Relaxed structures from a DFT study of these cases:
- a 2-atom W cluster on bare WC(0001), ending in W
- a single W adatom on bare WC(0001), ending in W
- a 3-atom W cluster on bare WC(0001), ending in W
- a 4-atom W cluster on bare WC(0001), ending in W
- a 5-atom W cluster on bare WC(0001), ending in W
- a 6-atom W cluster on bare WC(0001), ending in W

They can include metastable forms and reference structures, such as a clean host or a free molecule. Learned potentials proposed many of the starting structures, and made any amorphous part.

A slab (C36W53, net moment 0.9 μB), relaxed in r2SCAN+rVV10 with the first 36 atoms held:
89
Lattice="10.0706 0 0 -5.0353 8.7213 0 0 0 27" pbc="T T F"
W 0 0 2
W 5.035 0 2
W 2.518 1.454 2
W 7.553 1.454 2
W 0 2.907 2
W 5.035 2.907 2
W -2.518 4.361 2
W 2.518 4.361 2
W 0 5.814 2
W 5.035 5.814 2
W -2.518 7.268 2
W 2.518 7.268 2
C 1.678 0 3.416
C 6.714 0 3.416
C -0.839 1.454 3.416
C 4.196 1.454 3.416
C 1.678 2.907 3.416
C 6.714 2.907 3.416
C -0.839 4.361 3.416
C 4.196 4.361 3.416
C -3.357 5.814 3.416
C 1.678 5.814 3.416
C -0.839 7.268 3.416
C 4.196 7.268 3.416
W 0 0 4.833
W 5.035 0 4.833
W 2.518 1.454 4.833
W 7.553 1.454 4.833
W 0 2.907 4.833
W 5.035 2.907 4.833
W -2.518 4.361 4.833
W 2.518 4.361 4.833
W 0 5.814 4.833
W 5.035 5.814 4.833
W -2.518 7.268 4.833
W 2.518 7.268 4.833
C -0.835 1.448 6.244
C 4.196 1.457 6.249
C 1.683 2.909 6.247
C 6.713 2.91 6.248
C -0.84 4.361 6.25
C 4.197 4.367 6.254
C -3.358 5.817 6.258
C 1.679 5.815 6.254
C -0.841 7.27 6.253
C 4.194 7.263 6.255
C -3.355 8.72 6.251
C 1.677 8.717 6.252
W 5.03 0.005 7.668
W 7.548 1.449 7.651
W 2.516 1.459 7.662
W 0.002 2.9 7.651
W 5.031 2.917 7.667
W 2.525 4.365 7.671
W 7.551 4.358 7.671
W -0.001 5.814 7.671
W 5.037 5.819 7.685
W -2.513 7.271 7.682
W 2.518 7.266 7.681
W 5.038 8.71 7.666
C 9.239 1.413 9.046
C 1.673 0.004 9.099
C 6.711 0.02 9.092
C 4.181 1.491 9.074
C 1.69 2.905 9.069
C 6.693 2.906 9.064
C -0.833 4.343 9.081
C 4.201 4.376 9.118
C -3.347 5.812 9.131
C 1.698 5.805 9.094
C -0.844 7.287 9.098
C 4.194 7.263 9.122
W 2.516 1.457 10.445
W 7.597 1.487 10.441
W 0.022 2.824 10.423
W 5.034 0.126 10.505
W 5.038 2.942 10.462
W 2.509 4.335 10.522
W 7.569 4.323 10.497
W 0.049 5.766 10.484
W 5.057 5.805 10.494
W -2.485 7.28 10.523
W -5.021 8.7 10.461
W 2.476 7.314 10.564
W 6.782 0.266 12.478
W -0.094 4.302 12.569
W -2.153 5.732 12.607
W -0.071 7.241 12.579
W 2.012 5.82 12.657

A slab (C36W53), relaxed in r2SCAN+rVV10 with the first 36 atoms held:
89
Lattice="10.0706 0 0 -5.0353 8.7213 0 0 0 27" pbc="T T F"
W 0 0 2
W 5.035 0 2
W 2.518 1.454 2
W 7.553 1.454 2
W 0 2.907 2
W 5.035 2.907 2
W -2.518 4.361 2
W 2.518 4.361 2
W 0 5.814 2
W 5.035 5.814 2
W -2.518 7.268 2
W 2.518 7.268 2
C 1.678 0 3.416
C 6.714 0 3.416
C -0.839 1.454 3.416
C 4.196 1.454 3.416
C 1.678 2.907 3.416
C 6.714 2.907 3.416
C -0.839 4.361 3.416
C 4.196 4.361 3.416
C -3.357 5.814 3.416
C 1.678 5.814 3.416
C -0.839 7.268 3.416
C 4.196 7.268 3.416
W 0 0 4.833
W 5.035 0 4.833
W 2.518 1.454 4.833
W 7.553 1.454 4.833
W 0 2.907 4.833
W 5.035 2.907 4.833
W -2.518 4.361 4.833
W 2.518 4.361 4.833
W 0 5.814 4.833
W 5.035 5.814 4.833
W -2.518 7.268 4.833
W 2.518 7.268 4.833
C 1.68 2.91 6.249
C -0.837 4.358 6.25
C 6.71 5.814 6.249
C -3.356 8.719 6.25
C -0.835 1.452 6.252
C 4.195 1.456 6.251
C 6.712 2.909 6.251
C 4.195 4.362 6.255
C 1.678 5.813 6.257
C -0.84 7.263 6.252
C 4.197 7.268 6.257
C 1.681 8.718 6.253
W 2.522 1.458 7.664
W 7.557 1.455 7.657
W 0.009 2.906 7.666
W 5.031 2.915 7.673
W 2.518 4.37 7.677
W 7.547 4.359 7.664
W -0.002 5.806 7.67
W 5.027 5.818 7.677
W -2.521 7.26 7.666
W 2.516 7.27 7.676
W -5.027 8.719 7.67
W -0.003 8.719 7.657
C -0.81 1.46 9.092
C 4.182 1.478 9.079
C 1.682 2.932 9.098
C 6.7 2.932 9.079
C -0.845 4.332 9.078
C 4.189 4.372 9.115
C 1.671 5.815 9.112
C 6.69 5.823 9.098
C -0.859 7.246 9.093
C 4.199 7.275 9.113
C -3.33 8.712 9.078
C 1.683 8.713 9.084
W 2.487 1.469 10.466
W 7.629 1.483 10.461
W 0.018 2.913 10.463
W 5.038 2.902 10.546
W 2.505 4.344 10.475
W -2.516 4.395 10.466
W -0.014 5.745 10.479
W 5.056 5.817 10.475
W -2.531 7.255 10.464
W 2.504 7.291 10.542
W -4.968 8.699 10.479
W -0.063 8.67 10.461
W 8.223 0.237 12.518
W 4.333 1.282 12.544
W 6.789 2.701 12.543
W 0.716 7.531 12.517
W 6.284 0.74 13.993

A slab (C36W53), relaxed in RPBE with the first 36 atoms held:
89
Lattice="10.0706 0 0 -5.0353 8.7213 0 0 0 27" pbc="T T F"
W 0 0 2
W 5.035 0 2
W 2.518 1.454 2
W 7.553 1.454 2
W 0 2.907 2
W 5.035 2.907 2
W -2.518 4.361 2
W 2.518 4.361 2
W 0 5.814 2
W 5.035 5.814 2
W -2.518 7.268 2
W 2.518 7.268 2
C 1.678 0 3.416
C 6.714 0 3.416
C -0.839 1.454 3.416
C 4.196 1.454 3.416
C 1.678 2.907 3.416
C 6.714 2.907 3.416
C -0.839 4.361 3.416
C 4.196 4.361 3.416
C -3.357 5.814 3.416
C 1.678 5.814 3.416
C -0.839 7.268 3.416
C 4.196 7.268 3.416
W 0 0 4.833
W 5.035 0 4.833
W 2.518 1.454 4.833
W 7.553 1.454 4.833
W 0 2.907 4.833
W 5.035 2.907 4.833
W -2.518 4.361 4.833
W 2.518 4.361 4.833
W 0 5.814 4.833
W 5.035 5.814 4.833
W -2.518 7.268 4.833
W 2.518 7.268 4.833
C 1.673 0.002 6.272
C -0.834 1.453 6.273
C 4.193 1.45 6.266
C 1.678 2.908 6.272
C 6.717 2.901 6.263
C -0.835 4.359 6.27
C 4.196 4.362 6.269
C 1.678 5.816 6.271
C 6.711 5.816 6.267
C -0.842 7.269 6.267
C 4.195 7.271 6.276
C 1.679 8.719 6.27
W 5.032 0.003 7.696
W 10.066 0.001 7.72
W 7.561 1.446 7.701
W 2.511 1.451 7.705
W 0.002 2.907 7.717
W 5.04 2.902 7.685
W -2.512 4.363 7.687
W 2.518 4.361 7.708
W -0.001 5.819 7.703
W 5.037 5.816 7.706
W -2.523 7.275 7.701
W 2.513 7.265 7.716
C 6.714 0.004 9.15
C 4.193 1.442 9.12
C 1.678 2.89 9.148
C 6.74 2.883 9.1
C 4.206 4.347 9.135
C -0.855 4.37 9.148
C -3.351 5.83 9.116
C -0.861 7.293 9.128
C 1.665 0.005 9.168
C -0.831 1.455 9.175
C 1.663 5.827 9.154
C 4.192 7.258 9.184
W 5.032 0.004 10.508
W 7.561 1.432 10.524
W 5.092 2.849 10.493
W 7.503 4.344 10.515
W -2.548 7.283 10.524
W 2.546 1.448 10.584
W -0.014 2.958 10.634
W 2.535 4.303 10.559
W 5.056 5.784 10.566
W -0.101 5.871 10.574
W 2.493 7.25 10.592
W 5.034 8.705 10.564
W -1.118 4.411 12.589
W 3.899 3.708 12.687
W 1.315 5.15 12.701
W 3.681 6.22 12.725
W 1.522 2.612 12.767

A slab (C36W53), relaxed in PBEsol with the first 36 atoms held:
89
Lattice="10.0706 0 0 -5.0353 8.7213 0 0 0 27" pbc="T T F"
W 0 0 2
W 5.035 0 2
W 2.518 1.454 2
W 7.553 1.454 2
W 0 2.907 2
W 5.035 2.907 2
W -2.518 4.361 2
W 2.518 4.361 2
W 0 5.814 2
W 5.035 5.814 2
W -2.518 7.268 2
W 2.518 7.268 2
C 1.678 0 3.416
C 6.714 0 3.416
C -0.839 1.454 3.416
C 4.196 1.454 3.416
C 1.678 2.907 3.416
C 6.714 2.907 3.416
C -0.839 4.361 3.416
C 4.196 4.361 3.416
C -3.357 5.814 3.416
C 1.678 5.814 3.416
C -0.839 7.268 3.416
C 4.196 7.268 3.416
W 0 0 4.833
W 5.035 0 4.833
W 2.518 1.454 4.833
W 7.553 1.454 4.833
W 0 2.907 4.833
W 5.035 2.907 4.833
W -2.518 4.361 4.833
W 2.518 4.361 4.833
W 0 5.814 4.833
W 5.035 5.814 4.833
W -2.518 7.268 4.833
W 2.518 7.268 4.833
C 1.672 0.003 6.248
C -0.834 1.453 6.249
C 4.193 1.45 6.242
C 1.678 2.907 6.247
C 6.717 2.901 6.239
C -0.835 4.359 6.246
C 4.196 4.362 6.245
C -3.359 5.816 6.243
C 1.677 5.816 6.247
C -0.842 7.269 6.243
C 1.679 8.719 6.246
C 4.195 7.271 6.252
W 5.041 2.902 7.643
W -2.512 4.363 7.644
W 5.032 0.003 7.654
W 10.066 0.001 7.678
W 2.511 1.45 7.661
W 7.562 1.446 7.659
W 0.002 2.906 7.67
W 2.518 4.362 7.66
W -0.002 5.821 7.658
W 5.039 5.815 7.663
W -2.524 7.276 7.659
W 2.513 7.266 7.672
C 6.741 2.882 9.04
C 1.665 0.003 9.105
C 6.713 0.007 9.087
C 4.193 1.442 9.056
C -0.833 1.453 9.111
C 1.678 2.885 9.076
C 4.208 4.346 9.067
C -0.855 4.372 9.078
C -3.348 5.83 9.054
C 1.663 5.829 9.083
C -0.863 7.298 9.064
C 4.193 7.258 9.117
W 5.032 0.006 10.426
W 7.561 1.433 10.444
W 5.09 2.85 10.41
W 7.507 4.344 10.431
W -2.546 7.283 10.443
W 2.546 1.448 10.496
W -0.014 2.962 10.537
W 2.534 4.297 10.46
W 5.057 5.78 10.478
W -0.102 5.873 10.483
W 2.49 7.247 10.501
W 5.033 8.699 10.479
W -1.093 4.415 12.454
W 1.525 2.632 12.618
W 3.877 3.704 12.551
W 1.313 5.137 12.562
W 3.651 6.184 12.579

A slab (C36W53), relaxed in RPBE with the first 36 atoms held:
89
Lattice="10.0706 0 0 -5.0353 8.7213 0 0 0 27" pbc="T T F"
W 0 0 2
W 5.035 0 2
W 2.518 1.454 2
W 7.553 1.454 2
W 0 2.907 2
W 5.035 2.907 2
W -2.518 4.361 2
W 2.518 4.361 2
W 0 5.814 2
W 5.035 5.814 2
W -2.518 7.268 2
W 2.518 7.268 2
C 1.678 0 3.416
C 6.714 0 3.416
C -0.839 1.454 3.416
C 4.196 1.454 3.416
C 1.678 2.907 3.416
C 6.714 2.907 3.416
C -0.839 4.361 3.416
C 4.196 4.361 3.416
C -3.357 5.814 3.416
C 1.678 5.814 3.416
C -0.839 7.268 3.416
C 4.196 7.268 3.416
W 0 0 4.833
W 5.035 0 4.833
W 2.518 1.454 4.833
W 7.553 1.454 4.833
W 0 2.907 4.833
W 5.035 2.907 4.833
W -2.518 4.361 4.833
W 2.518 4.361 4.833
W 0 5.814 4.833
W 5.035 5.814 4.833
W -2.518 7.268 4.833
W 2.518 7.268 4.833
C -0.835 1.452 6.271
C 4.195 1.456 6.269
C 1.68 2.911 6.268
C 6.712 2.909 6.269
C -0.837 4.359 6.269
C 4.196 4.362 6.274
C 1.678 5.813 6.276
C 6.71 5.814 6.268
C -0.84 7.264 6.27
C 4.197 7.268 6.276
C -3.356 8.719 6.269
C 1.68 8.719 6.271
W 2.522 1.457 7.7
W 7.557 1.455 7.694
W 0.008 2.907 7.701
W 5.032 2.913 7.709
W 2.519 4.37 7.712
W 7.548 4.359 7.7
W -0.001 5.807 7.706
W 5.027 5.818 7.712
W -2.521 7.261 7.701
W 2.516 7.271 7.711
W -5.028 8.719 7.706
W -0.003 8.719 7.694
C -0.815 1.458 9.148
C 4.183 1.475 9.136
C 6.701 2.929 9.136
C -0.843 4.336 9.132
C -0.856 7.249 9.148
C -3.333 8.712 9.132
C 1.683 8.714 9.134
C 1.682 2.929 9.151
C 4.192 4.367 9.168
C 1.674 5.817 9.166
C 6.693 5.822 9.151
C 4.195 7.273 9.167
W 2.488 1.467 10.537
W 7.621 1.48 10.533
W 0.017 2.914 10.531
W 2.506 4.348 10.54
W -2.514 4.393 10.537
W -0.012 5.753 10.548
W 5.052 5.818 10.54
W -2.532 7.256 10.531
W -4.976 8.702 10.548
W -0.057 8.676 10.533
W 5.039 2.9 10.615
W 2.503 7.293 10.612
W 8.231 0.245 12.641
W 0.706 7.529 12.641
W 4.319 1.282 12.658
W 6.8 2.715 12.658
W 6.28 0.751 14.139

A slab (C36W53), relaxed in PBEsol with the first 36 atoms held:
89
Lattice="10.0706 0 0 -5.0353 8.7213 0 0 0 27" pbc="T T F"
W 0 0 2
W 5.035 0 2
W 2.518 1.454 2
W 7.553 1.454 2
W 0 2.907 2
W 5.035 2.907 2
W -2.518 4.361 2
W 2.518 4.361 2
W 0 5.814 2
W 5.035 5.814 2
W -2.518 7.268 2
W 2.518 7.268 2
C 1.678 0 3.416
C 6.714 0 3.416
C -0.839 1.454 3.416
C 4.196 1.454 3.416
C 1.678 2.907 3.416
C 6.714 2.907 3.416
C -0.839 4.361 3.416
C 4.196 4.361 3.416
C -3.357 5.814 3.416
C 1.678 5.814 3.416
C -0.839 7.268 3.416
C 4.196 7.268 3.416
W 0 0 4.833
W 5.035 0 4.833
W 2.518 1.454 4.833
W 7.553 1.454 4.833
W 0 2.907 4.833
W 5.035 2.907 4.833
W -2.518 4.361 4.833
W 2.518 4.361 4.833
W 0 5.814 4.833
W 5.035 5.814 4.833
W -2.518 7.268 4.833
W 2.518 7.268 4.833
C -0.834 1.452 6.246
C 4.195 1.457 6.245
C 1.681 2.911 6.244
C 6.712 2.91 6.245
C -0.837 4.359 6.245
C 6.71 5.814 6.244
C -0.841 7.263 6.246
C -3.356 8.719 6.245
C 1.68 8.718 6.246
C 4.195 4.362 6.25
C 1.678 5.813 6.251
C 4.197 7.268 6.251
W 7.557 1.456 7.646
W -0.004 8.719 7.646
W 2.522 1.458 7.657
W 0.009 2.907 7.659
W 5.031 2.915 7.663
W 2.518 4.37 7.67
W 7.547 4.359 7.657
W -0.002 5.805 7.663
W 5.027 5.818 7.67
W -2.522 7.26 7.659
W 2.516 7.27 7.667
W -5.027 8.719 7.663
C -0.808 1.459 9.079
C 4.181 1.478 9.065
C 1.683 2.931 9.088
C 6.7 2.933 9.065
C -0.844 4.333 9.07
C 4.19 4.371 9.104
C 1.673 5.816 9.101
C 6.691 5.822 9.088
C -0.86 7.244 9.079
C 4.197 7.274 9.101
C -3.331 8.711 9.07
C 1.682 8.714 9.064
W 7.626 1.483 10.434
W 0.019 2.913 10.447
W -2.532 7.254 10.447
W -0.061 8.672 10.434
W 2.492 1.468 10.451
W 5.039 2.901 10.524
W 2.502 4.347 10.457
W -2.517 4.39 10.452
W -0.014 5.751 10.463
W 5.055 5.821 10.457
W 2.499 7.301 10.524
W -4.973 8.702 10.463
W 8.22 0.241 12.497
W 4.336 1.278 12.515
W 6.794 2.697 12.515
W 0.715 7.537 12.496
W 6.282 0.745 13.962

A slab (C36W54, net moment 1.1 μB), relaxed in r2SCAN+rVV10 with the first 36 atoms held:
90
Lattice="10.0706 0 0 -5.0353 8.7213 0 0 0 27" pbc="T T F"
W 0 0 2
W 5.035 0 2
W 2.518 1.454 2
W 7.553 1.454 2
W 0 2.907 2
W 5.035 2.907 2
W -2.518 4.361 2
W 2.518 4.361 2
W 0 5.814 2
W 5.035 5.814 2
W -2.518 7.268 2
W 2.518 7.268 2
C 1.678 0 3.416
C 6.714 0 3.416
C -0.839 1.454 3.416
C 4.196 1.454 3.416
C 1.678 2.907 3.416
C 6.714 2.907 3.416
C -0.839 4.361 3.416
C 4.196 4.361 3.416
C -3.357 5.814 3.416
C 1.678 5.814 3.416
C -0.839 7.268 3.416
C 4.196 7.268 3.416
W 0 0 4.833
W 5.035 0 4.833
W 2.518 1.454 4.833
W 7.553 1.454 4.833
W 0 2.907 4.833
W 5.035 2.907 4.833
W -2.518 4.361 4.833
W 2.518 4.361 4.833
W 0 5.814 4.833
W 5.035 5.814 4.833
W -2.518 7.268 4.833
W 2.518 7.268 4.833
C 4.194 1.455 6.247
C 6.719 2.911 6.249
C 4.19 4.364 6.247
C 4.192 7.267 6.248
C 6.718 -0.001 6.252
C -0.837 1.455 6.251
C 1.677 2.911 6.256
C -0.836 4.363 6.255
C -3.353 5.815 6.252
C 1.673 5.814 6.255
C -0.84 7.265 6.255
C -3.355 8.72 6.253
W 5.034 0.002 7.664
W 7.563 1.45 7.663
W 2.519 1.458 7.667
W 0 2.911 7.679
W 5.04 2.917 7.654
W -2.511 4.358 7.673
W 2.508 4.371 7.674
W -0.004 5.816 7.689
W 5.032 5.81 7.657
W -2.517 7.266 7.675
W 2.509 7.263 7.673
W -5.033 8.718 7.664
C 4.205 1.484 9.048
C 1.673 0.001 9.101
C -0.819 1.446 9.078
C 1.662 2.931 9.107
C 6.745 2.902 9.092
C -0.828 4.366 9.123
C 4.201 4.374 9.063
C 1.652 5.816 9.122
C 6.708 5.792 9.079
C 4.182 7.234 9.067
C -0.844 7.269 9.135
C 1.669 8.706 9.089
W 5.038 5.812 10.439
W 5.004 8.661 10.448
W 5.008 0.074 10.48
W 7.571 1.416 10.491
W 2.493 1.506 10.488
W -0.012 2.884 10.532
W 5.088 2.975 10.463
W -2.497 4.384 10.476
W 2.544 4.356 10.511
W -0.009 5.81 10.511
W -2.568 7.247 10.497
W 2.522 7.276 10.495
W 1.211 0.866 12.585
W 3.996 2.025 12.645
W 6.592 2.355 12.597
W 1.547 3.282 12.627
W 1.24 8.633 12.637
W -1.491 8.305 12.653

A slab (C36W54, net moment 0.7 μB), relaxed in r2SCAN+rVV10 with the first 36 atoms held:
90
Lattice="10.0706 0 0 -5.0353 8.7213 0 0 0 27" pbc="T T F"
W 0 0 2
W 5.035 0 2
W 2.518 1.454 2
W 7.553 1.454 2
W 0 2.907 2
W 5.035 2.907 2
W -2.518 4.361 2
W 2.518 4.361 2
W 0 5.814 2
W 5.035 5.814 2
W -2.518 7.268 2
W 2.518 7.268 2
C 1.678 0 3.416
C 6.714 0 3.416
C -0.839 1.454 3.416
C 4.196 1.454 3.416
C 1.678 2.907 3.416
C 6.714 2.907 3.416
C -0.839 4.361 3.416
C 4.196 4.361 3.416
C -3.357 5.814 3.416
C 1.678 5.814 3.416
C -0.839 7.268 3.416
C 4.196 7.268 3.416
W 0 0 4.833
W 5.035 0 4.833
W 2.518 1.454 4.833
W 7.553 1.454 4.833
W 0 2.907 4.833
W 5.035 2.907 4.833
W -2.518 4.361 4.833
W 2.518 4.361 4.833
W 0 5.814 4.833
W 5.035 5.814 4.833
W -2.518 7.268 4.833
W 2.518 7.268 4.833
C 1.677 0.005 6.245
C 1.676 2.908 6.249
C -0.844 4.357 6.25
C 1.683 5.812 6.247
C -0.839 7.272 6.246
C 6.715 0.005 6.256
C 4.202 1.458 6.253
C 9.225 1.455 6.251
C 6.711 2.906 6.258
C 4.199 4.359 6.257
C 6.712 5.811 6.251
C 4.197 7.265 6.253
W 0 5.806 7.65
W 5.038 0.006 7.671
W 10.066 0.004 7.662
W 2.524 1.462 7.658
W 7.545 1.457 7.692
W -0.008 2.898 7.665
W 5.038 2.913 7.688
W 2.522 4.357 7.671
W 7.546 4.355 7.679
W 5.039 5.818 7.677
W -2.513 7.27 7.658
W 2.52 7.266 7.67
C 1.694 0.027 9.049
C 6.709 0.02 9.13
C 9.199 1.446 9.094
C 4.205 1.472 9.102
C 1.69 2.897 9.066
C 6.714 2.904 9.137
C -0.858 4.338 9.089
C 4.196 4.371 9.136
C -3.332 5.817 9.074
C 1.69 5.792 9.061
C -0.851 7.25 9.063
C 4.185 7.28 9.1
W 0.026 0.025 10.442
W 2.517 1.453 10.446
W -0.013 5.767 10.436
W -2.526 7.329 10.447
W 0.022 2.895 10.468
W 5.036 2.914 10.492
W 2.504 4.329 10.519
W 7.533 4.377 10.549
W 5.08 5.857 10.501
W 2.459 7.261 10.488
W -0.034 8.697 10.49
W 7.563 1.465 10.566
W -0.89 4.032 12.566
W 3.767 5.323 12.569
W -1.143 6.455 12.557
W 3.706 7.906 12.579
W 1.304 8.517 12.678
W 1.372 5.973 12.791

A slab (C36W54, net moment 0.1 μB), relaxed in r2SCAN+rVV10 with the first 36 atoms held:
90
Lattice="10.0706 0 0 -5.0353 8.7213 0 0 0 27" pbc="T T F"
W 0 0 2
W 5.035 0 2
W 2.518 1.454 2
W 7.553 1.454 2
W 0 2.907 2
W 5.035 2.907 2
W -2.518 4.361 2
W 2.518 4.361 2
W 0 5.814 2
W 5.035 5.814 2
W -2.518 7.268 2
W 2.518 7.268 2
C 1.678 0 3.416
C 6.714 0 3.416
C -0.839 1.454 3.416
C 4.196 1.454 3.416
C 1.678 2.907 3.416
C 6.714 2.907 3.416
C -0.839 4.361 3.416
C 4.196 4.361 3.416
C -3.357 5.814 3.416
C 1.678 5.814 3.416
C -0.839 7.268 3.416
C 4.196 7.268 3.416
W 0 0 4.833
W 5.035 0 4.833
W 2.518 1.454 4.833
W 7.553 1.454 4.833
W 0 2.907 4.833
W 5.035 2.907 4.833
W -2.518 4.361 4.833
W 2.518 4.361 4.833
W 0 5.814 4.833
W 5.035 5.814 4.833
W -2.518 7.268 4.833
W 2.518 7.268 4.833
C 4.194 1.455 6.249
C 6.719 2.91 6.249
C 4.19 4.364 6.247
C 4.191 7.267 6.248
C 6.718 0 6.252
C -0.836 1.455 6.251
C 1.677 2.91 6.256
C -0.836 4.362 6.254
C -3.353 5.815 6.253
C 1.672 5.814 6.255
C -0.841 7.266 6.256
C -3.355 8.719 6.253
W 5.034 0.002 7.664
W 2.519 1.457 7.667
W 7.563 1.45 7.662
W 0.001 2.912 7.678
W 5.04 2.917 7.654
W -2.511 4.356 7.671
W 2.507 4.371 7.673
W -0.005 5.816 7.687
W 5.032 5.81 7.655
W -2.518 7.264 7.674
W 2.508 7.263 7.671
W -5.033 8.719 7.662
C 4.204 1.486 9.048
C 1.674 0.002 9.1
C -0.819 1.448 9.076
C 1.664 2.933 9.107
C 6.745 2.902 9.091
C -0.828 4.367 9.122
C 4.202 4.376 9.063
C 1.652 5.815 9.121
C 6.708 5.79 9.077
C 4.182 7.235 9.068
C -0.842 7.268 9.135
C 1.669 8.709 9.09
W 5.038 5.814 10.438
W 5.002 8.662 10.447
W 5.01 0.075 10.479
W 7.576 1.416 10.492
W 2.487 1.506 10.491
W -0.01 2.888 10.531
W 5.09 2.978 10.462
W -2.496 4.381 10.471
W 2.543 4.36 10.51
W -0.009 5.81 10.508
W -2.566 7.245 10.496
W 2.521 7.28 10.491
W 1.179 0.878 12.589
W 3.982 2.036 12.631
W 6.578 2.338 12.596
W 1.544 3.29 12.629
W 1.202 8.613 12.642
W -1.52 8.317 12.65

A slab (C36W54, net moment 1.4 μB), relaxed in r2SCAN+rVV10 with the first 36 atoms held:
90
Lattice="10.0706 0 0 -5.0353 8.7213 0 0 0 27" pbc="T T F"
W 0 0 2
W 5.035 0 2
W 2.518 1.454 2
W 7.553 1.454 2
W 0 2.907 2
W 5.035 2.907 2
W -2.518 4.361 2
W 2.518 4.361 2
W 0 5.814 2
W 5.035 5.814 2
W -2.518 7.268 2
W 2.518 7.268 2
C 1.678 0 3.416
C 6.714 0 3.416
C -0.839 1.454 3.416
C 4.196 1.454 3.416
C 1.678 2.907 3.416
C 6.714 2.907 3.416
C -0.839 4.361 3.416
C 4.196 4.361 3.416
C -3.357 5.814 3.416
C 1.678 5.814 3.416
C -0.839 7.268 3.416
C 4.196 7.268 3.416
W 0 0 4.833
W 5.035 0 4.833
W 2.518 1.454 4.833
W 7.553 1.454 4.833
W 0 2.907 4.833
W 5.035 2.907 4.833
W -2.518 4.361 4.833
W 2.518 4.361 4.833
W 0 5.814 4.833
W 5.035 5.814 4.833
W -2.518 7.268 4.833
W 2.518 7.268 4.833
C 4.195 1.453 6.246
C -3.351 5.814 6.25
C -0.841 1.456 6.26
C 1.673 2.907 6.25
C 6.717 2.905 6.252
C -0.837 4.359 6.254
C 4.195 4.357 6.251
C 1.678 5.817 6.253
C -0.838 7.267 6.252
C 4.195 7.269 6.25
C -3.356 8.72 6.252
C 1.682 8.72 6.257
W 0.001 0.004 7.667
W 5.037 0.004 7.66
W 2.511 1.457 7.662
W 7.55 1.454 7.68
W -0.004 2.906 7.679
W 5.032 2.911 7.664
W -2.509 4.361 7.672
W 2.51 4.356 7.664
W 0.004 5.812 7.672
W 5.038 5.814 7.651
W -2.511 7.268 7.664
W 2.524 7.266 7.683
C 1.688 0.008 9.086
C 4.167 1.479 9.066
C 9.211 1.464 9.122
C 1.66 2.903 9.097
C 6.714 2.931 9.089
C 4.185 4.334 9.064
C -0.837 4.353 9.121
C -3.322 5.813 9.077
C 1.673 5.815 9.107
C -0.829 7.274 9.072
C 4.209 7.276 9.084
C 1.688 8.687 9.131
W 4.989 0.021 10.431
W 2.503 1.469 10.448
W 5.097 5.761 10.439
W 0.042 0.013 10.482
W 7.517 1.467 10.511
W -0.012 2.903 10.496
W 5.027 2.878 10.482
W -2.507 4.363 10.466
W 2.524 4.355 10.507
W -0.04 5.849 10.494
W 2.556 7.199 10.547
W -2.499 7.284 10.488
W 4.168 4.606 12.51
W 5.508 7.112 12.491
W 1.288 8.091 12.587
W 8.583 0.407 12.678
W 1.457 5.513 12.657
W 3.376 6.713 13.737

A slab (C36W54, net moment 1 μB), relaxed in r2SCAN+rVV10 with the first 36 atoms held:
90
Lattice="10.0706 0 0 -5.0353 8.7213 0 0 0 27" pbc="T T F"
W 0 0 2
W 5.035 0 2
W 2.518 1.454 2
W 7.553 1.454 2
W 0 2.907 2
W 5.035 2.907 2
W -2.518 4.361 2
W 2.518 4.361 2
W 0 5.814 2
W 5.035 5.814 2
W -2.518 7.268 2
W 2.518 7.268 2
C 1.678 0 3.416
C 6.714 0 3.416
C -0.839 1.454 3.416
C 4.196 1.454 3.416
C 1.678 2.907 3.416
C 6.714 2.907 3.416
C -0.839 4.361 3.416
C 4.196 4.361 3.416
C -3.357 5.814 3.416
C 1.678 5.814 3.416
C -0.839 7.268 3.416
C 4.196 7.268 3.416
W 0 0 4.833
W 5.035 0 4.833
W 2.518 1.454 4.833
W 7.553 1.454 4.833
W 0 2.907 4.833
W 5.035 2.907 4.833
W -2.518 4.361 4.833
W 2.518 4.361 4.833
W 0 5.814 4.833
W 5.035 5.814 4.833
W -2.518 7.268 4.833
W 2.518 7.268 4.833
C 9.23 1.454 6.249
C 4.2 7.263 6.25
C 1.679 0.002 6.252
C 6.716 0.004 6.253
C 4.193 1.457 6.251
C 1.678 2.909 6.253
C 6.714 2.909 6.253
C -0.838 4.365 6.256
C 4.197 4.362 6.252
C 1.676 5.813 6.253
C 6.714 5.811 6.258
C -0.84 7.268 6.253
W 5.032 0.004 7.659
W 7.549 1.448 7.669
W 2.514 1.459 7.666
W -0.004 2.908 7.663
W 5.031 2.913 7.669
W -2.514 4.357 7.674
W 2.517 4.361 7.669
W 0 5.821 7.681
W 5.042 5.81 7.675
W -2.52 7.268 7.667
W 2.526 7.266 7.66
W -5.034 8.718 7.662
C 1.669 0.008 9.09
C 6.729 0.007 9.085
C 9.217 1.422 9.085
C 4.173 1.481 9.078
C 1.664 2.914 9.078
C 6.696 2.89 9.087
C -0.807 4.383 9.126
C 4.202 4.364 9.115
C 1.681 5.804 9.106
C 6.715 5.79 9.11
C -0.853 7.277 9.09
C 4.225 7.256 9.079
W 0.002 2.864 10.448
W 5.029 8.713 10.447
W 5.029 0.081 10.468
W 2.487 1.469 10.48
W 7.569 1.453 10.501
W 5.042 2.916 10.455
W 2.516 4.316 10.494
W 7.572 4.311 10.485
W 5.044 5.801 10.493
W 0.044 5.884 10.548
W -2.552 7.285 10.484
W 2.556 7.262 10.462
W -1.437 8.318 12.542
W -0.036 4.413 12.628
W 2.12 5.85 12.604
W 1.349 8.238 12.571
W -2.29 5.68 12.695
W -0.4 6.604 13.932
